Relaxed surfaces of Sr3Ti2O7 (I4/mmm)

Miller indices refer to the conventional cell with roughly a = 3.9 Å, c = 20.3 Å. A slab's termination, or an adsorbate's site, needn't be the most stable one. Unless it was free, the lattice is the bulk crystal's, which may come from another functional.

A (001) slab (7 O, 3 Sr and 2 Ti atoms), relaxed in r2SCAN:
12
Lattice="3.9022 0 0 0 3.9022 0 0 0 23.2751" pbc="T T F"
O 0 0 7.717
Sr 1.951 1.951 7.916
Ti 0 0 9.633
O 1.951 0 9.668
O 0 1.951 9.668
O 0 0 11.638
Sr 1.951 1.951 11.638
Ti 0 0 13.642
O 1.951 0 13.607
O 0 1.951 13.607
Sr 1.951 1.951 15.359
O 0 0 15.558

A (001) slab with CO added as an adsorbate (1 C, 29 O, 12 Sr and 8 Ti atoms), relaxed in r2SCAN with the first 28 atoms held:
50
Lattice="7.8044 0 0 0 7.8044 0 0 0 23.2751" pbc="T T F"
O 0 0 6.467
O 3.902 0 6.467
O 0 3.902 6.467
O 3.902 3.902 6.467
Sr 1.951 1.951 6.666
Sr 5.853 1.951 6.666
Sr 1.951 5.853 6.666
Sr 5.853 5.853 6.666
Ti 0 0 8.383
O 1.951 0 8.418
Ti 3.902 0 8.383
O 5.853 0 8.418
O 0 1.951 8.418
O 3.902 1.951 8.418
Ti 0 3.902 8.383
O 1.951 3.902 8.418
Ti 3.902 3.902 8.383
O 5.853 3.902 8.418
O 0 5.853 8.418
O 3.902 5.853 8.418
O 0 0 10.388
O 3.902 0 10.388
Sr 1.951 1.951 10.388
Sr 5.853 1.951 10.388
O 0 3.902 10.388
O 3.902 3.902 10.388
Sr 1.951 5.853 10.388
Sr 5.853 5.853 10.388
Ti 7.783 7.779 12.246
O 5.875 0.169 12.287
O 3.738 1.956 12.34
O 1.948 4.044 12.343
O 4.037 5.856 12.336
O 7.641 5.877 12.307
Ti 3.911 0.005 12.431
O 5.853 3.75 12.369
Ti 0.026 3.903 12.439
Ti 3.915 3.895 12.377
O 0.142 1.908 12.489
O 1.905 7.662 12.473
Sr 5.918 1.911 14.219
Sr 5.781 5.741 14.167
O 4.043 0.003 14.267
Sr 2.091 2.092 14.257
O 3.888 3.918 14.31
O 0.02 4.024 14.285
Sr 1.972 5.877 14.255
O 7.469 7.5 14.49
C 0.208 0.507 15.424
O 1.309 0.09 15.881

A (001) slab with CO added as an adsorbate (1 C, 29 O, 12 Sr and 8 Ti atoms), relaxed in r2SCAN with the first 28 atoms held:
50
Lattice="7.8044 0 0 0 7.8044 0 0 0 23.2751" pbc="T T F"
O 0 0 6.467
O 3.902 0 6.467
O 0 3.902 6.467
O 3.902 3.902 6.467
Sr 1.951 1.951 6.666
Sr 5.853 1.951 6.666
Sr 1.951 5.853 6.666
Sr 5.853 5.853 6.666
Ti 0 0 8.383
O 1.951 0 8.418
Ti 3.902 0 8.383
O 5.853 0 8.418
O 0 1.951 8.418
O 3.902 1.951 8.418
Ti 0 3.902 8.383
O 1.951 3.902 8.418
Ti 3.902 3.902 8.383
O 5.853 3.902 8.418
O 0 5.853 8.418
O 3.902 5.853 8.418
O 0 0 10.388
O 3.902 0 10.388
Sr 1.951 1.951 10.388
Sr 5.853 1.951 10.388
O 0 3.902 10.388
O 3.902 3.902 10.388
Sr 1.951 5.853 10.388
Sr 5.853 5.853 10.388
O 3.787 1.954 12.343
O 5.855 3.786 12.349
O 4.025 5.855 12.346
O 7.676 5.875 12.314
O 1.934 7.682 12.35
Ti 7.8 7.792 12.265
Ti 3.888 0.02 12.41
O 5.883 0.128 12.388
Ti 0.001 3.908 12.446
Ti 3.903 3.921 12.377
O 1.951 4.026 12.35
O 0.124 1.909 12.484
Sr 2.028 2.004 14.248
Sr 5.735 2.021 14.218
Sr 2.016 5.84 14.188
Sr 5.837 5.869 14.173
O 3.899 3.903 14.305
O 7.8 4.013 14.289
O 3.896 7.802 14.271
O 0.056 7.489 14.429
C 7.591 0.487 15.527
O 0.813 0.838 16.143

A (001) slab (28 O, 12 Sr and 8 Ti atoms), relaxed in r2SCAN with the first 28 atoms held:
48
Lattice="7.8044 0 0 0 7.8044 0 0 0 23.2751" pbc="T T F"
O 0 0 6.467
O 3.902 0 6.467
O 0 3.902 6.467
O 3.902 3.902 6.467
Sr 1.951 1.951 6.666
Sr 5.853 1.951 6.666
Sr 1.951 5.853 6.666
Sr 5.853 5.853 6.666
Ti 0 0 8.383
O 1.951 0 8.418
Ti 3.902 0 8.383
O 5.853 0 8.418
O 0 1.951 8.418
O 3.902 1.951 8.418
Ti 0 3.902 8.383
O 1.951 3.902 8.418
Ti 3.902 3.902 8.383
O 5.853 3.902 8.418
O 0 5.853 8.418
O 3.902 5.853 8.418
O 0 0 10.388
O 3.902 0 10.388
Sr 1.951 1.951 10.388
Sr 5.853 1.951 10.388
O 0 3.902 10.388
O 3.902 3.902 10.388
Sr 1.951 5.853 10.388
Sr 5.853 5.853 10.388
Ti 0.005 0.003 12.39
Ti 3.908 0.001 12.391
O 5.849 0.013 12.356
O 0.005 1.951 12.355
O 3.885 1.952 12.358
Ti 0.004 3.906 12.391
O 1.947 3.912 12.357
Ti 3.906 3.903 12.391
O 5.849 3.894 12.356
O 3.905 5.854 12.355
O 7.79 5.854 12.357
O 1.946 7.797 12.356
Sr 1.952 1.95 14.106
Sr 5.86 1.956 14.108
Sr 1.956 5.856 14.107
Sr 5.853 5.854 14.108
O 7.799 0.003 14.307
O 3.898 3.907 14.306
O 7.795 3.899 14.306
O 3.893 7.801 14.306

A (001) slab (28 O, 12 Sr and 8 Ti atoms), relaxed in HSE06+D4 with the first 28 atoms held:
48
Lattice="7.8044 0 0 0 7.8044 0 0 0 23.2751" pbc="T T F"
O 0 0 6.467
O 3.902 0 6.467
O 0 3.902 6.467
O 3.902 3.902 6.467
Sr 1.951 1.951 6.666
Sr 5.853 1.951 6.666
Sr 1.951 5.853 6.666
Sr 5.853 5.853 6.666
Ti 0 0 8.383
O 1.951 0 8.418
Ti 3.902 0 8.383
O 5.853 0 8.418
O 0 1.951 8.418
O 3.902 1.951 8.418
Ti 0 3.902 8.383
O 1.951 3.902 8.418
Ti 3.902 3.902 8.383
O 5.853 3.902 8.418
O 0 5.853 8.418
O 3.902 5.853 8.418
O 0 0 10.388
O 3.902 0 10.388
Sr 1.951 1.951 10.388
Sr 5.853 1.951 10.388
O 0 3.902 10.388
O 3.902 3.902 10.388
Sr 1.951 5.853 10.388
Sr 5.853 5.853 10.388
O 1.951 0 12.332
O 5.853 0 12.332
O 0 1.951 12.332
O 3.902 1.951 12.332
O 1.951 3.902 12.332
O 5.853 3.902 12.332
O 0 5.853 12.332
O 3.902 5.853 12.332
Ti 0 0 12.368
Ti 3.902 0 12.368
Ti 0 3.902 12.368
Ti 3.902 3.902 12.368
Sr 1.951 1.951 14.062
Sr 5.853 1.951 14.062
Sr 1.951 5.853 14.062
Sr 5.853 5.853 14.062
O 0 0 14.262
O 3.902 0 14.262
O 0 3.902 14.262
O 3.902 3.902 14.262

A (001) slab with CO added as an adsorbate (1 C, 29 O, 12 Sr and 8 Ti atoms), relaxed in HSE06+D4 with the first 28 atoms held:
50
Lattice="7.8044 0 0 0 7.8044 0 0 0 23.2751" pbc="T T F"
O 0 0 6.467
O 3.902 0 6.467
O 0 3.902 6.467
O 3.902 3.902 6.467
Sr 1.951 1.951 6.666
Sr 5.853 1.951 6.666
Sr 1.951 5.853 6.666
Sr 5.853 5.853 6.666
Ti 0 0 8.383
O 1.951 0 8.418
Ti 3.902 0 8.383
O 5.853 0 8.418
O 0 1.951 8.418
O 3.902 1.951 8.418
Ti 0 3.902 8.383
O 1.951 3.902 8.418
Ti 3.902 3.902 8.383
O 5.853 3.902 8.418
O 0 5.853 8.418
O 3.902 5.853 8.418
O 0 0 10.388
O 3.902 0 10.388
Sr 1.951 1.951 10.388
Sr 5.853 1.951 10.388
O 0 3.902 10.388
O 3.902 3.902 10.388
Sr 1.951 5.853 10.388
Sr 5.853 5.853 10.388
Ti 7.785 7.78 12.222
O 5.877 0.126 12.26
O 3.778 1.955 12.315
O 5.851 3.792 12.339
O 1.946 3.997 12.317
O 3.992 5.855 12.315
O 7.685 5.881 12.282
Ti 3.916 0.007 12.406
Ti 0.024 3.905 12.412
Ti 3.914 3.897 12.356
O 0.098 1.905 12.458
O 1.9 7.704 12.453
Sr 5.777 5.747 14.12
O 4.051 0.009 14.22
Sr 5.919 1.914 14.172
Sr 2.096 2.084 14.206
O 0.016 4.026 14.235
Sr 1.959 5.874 14.202
O 3.889 3.913 14.263
O 7.46 7.488 14.453
C 0.205 0.504 15.356
O 1.304 0.098 15.811
